Relaxed crystal structures

LaFe2Si2 (I4/mmm), relaxed in PBE:
{"group": "I4/mmm", "cell": {"a": 4.051, "c": 9.943}, "sites": [["La", "2a", 0, 0, 0], ["Fe", "4d", 0, 0.5, 0.25], ["Si", "4e", 0, 0, 0.3556]]}

La2Fe13Si4 (C2/m), relaxed in PBE:
{"group": "C2/m", "cell": {"a": 9.777, "b": 8.33, "c": 6.497, "beta": 99.1}, "sites": [["La", "4i", 0.3428, 0, 0.6607], ["Fe", "4i", 0.0938, 0, 0.906], ["Fe", "2c", 0, 0, 0.5], ["Fe", "4e", 0.25, 0.25, 0], ["Fe", "4g", 0, 0.2922, 0], ["Fe", "8j", 0.1461, 0.1459, 0.2913], ["Fe", "4i", 0.6617, 0, 0.8402], ["Si", "8j", 0.4041, 0.2588, 0.3257]]}

La2Co13Si4 (C2/m), relaxed in PBE:
{"group": "C2/m", "cell": {"a": 9.712, "b": 8.315, "c": 6.243, "beta": 99.82}, "sites": [["La", "4i", 0.3511, 0, 0.6774], ["Co", "4i", 0.0974, 0, 0.9125], ["Co", "2c", 0, 0, 0.5], ["Co", "4e", 0.25, 0.25, 0], ["Co", "4g", 0, 0.2735, 0], ["Co", "8j", 0.1525, 0.1514, 0.3112], ["Co", "4i", 0.6627, 0, 0.8307], ["Si", "8j", 0.4026, 0.2627, 0.3254]]}

LaFe3Si2 (Imma), relaxed in PBE:
{"group": "Imma", "cell": {"a": 7.012, "b": 9.418, "c": 5.385}, "sites": [["La", "4e", 0, 0.25, 0.7799], ["Fe", "8f", 0.2236, 0, 0], ["Fe", "4c", 0.25, 0.25, 0.25], ["Si", "8h", 0, 0.0775, 0.2946]]}

LaMn3Si2 (Imma), relaxed in PBE:
{"group": "Imma", "cell": {"a": 7.222, "b": 9.505, "c": 5.505}, "sites": [["La", "4e", 0, 0.25, 0.7731], ["Mn", "8f", 0.2204, 0, 0], ["Mn", "4c", 0.25, 0.25, 0.25], ["Si", "8h", 0, 0.077, 0.2995]]}

La3Co11Si4 (P-62m), relaxed in PBE:
{"group": "P-62m", "cell": {"a": 9.139, "c": 3.612}, "sites": [["La", "3f", 0.662, 0, 0], ["Si", "1a", 0, 0, 0], ["Si", "3f", 0.3312, 0, 0], ["Co", "2c", "1/3", "2/3", 0], ["Co", "3g", 0.1657, 0, 0.5], ["Co", "6k", 0.4978, 0.1659, 0.5]]}

La2Fe13Si4 (R3m), relaxed in PBE:
{"group": "R3m", "cell": {"a": 8.406, "c": 12.622}, "sites": [["La", "3a", 0, 0, 0.343], ["La", "3a", 0, 0, 0.6586], ["Si", "3a", 0, 0, 0.095], ["Fe", "3a", 0, 0, 0.9094], ["Fe", "9b", 0.4994, 0.5006, 0.5017], ["Fe", "18c", 0.2914, -0.0004, 0.003], ["Si", "9b", 0.1704, 0.8296, 0.4974], ["Fe", "9b", 0.8294, 0.1706, 0.508]]}
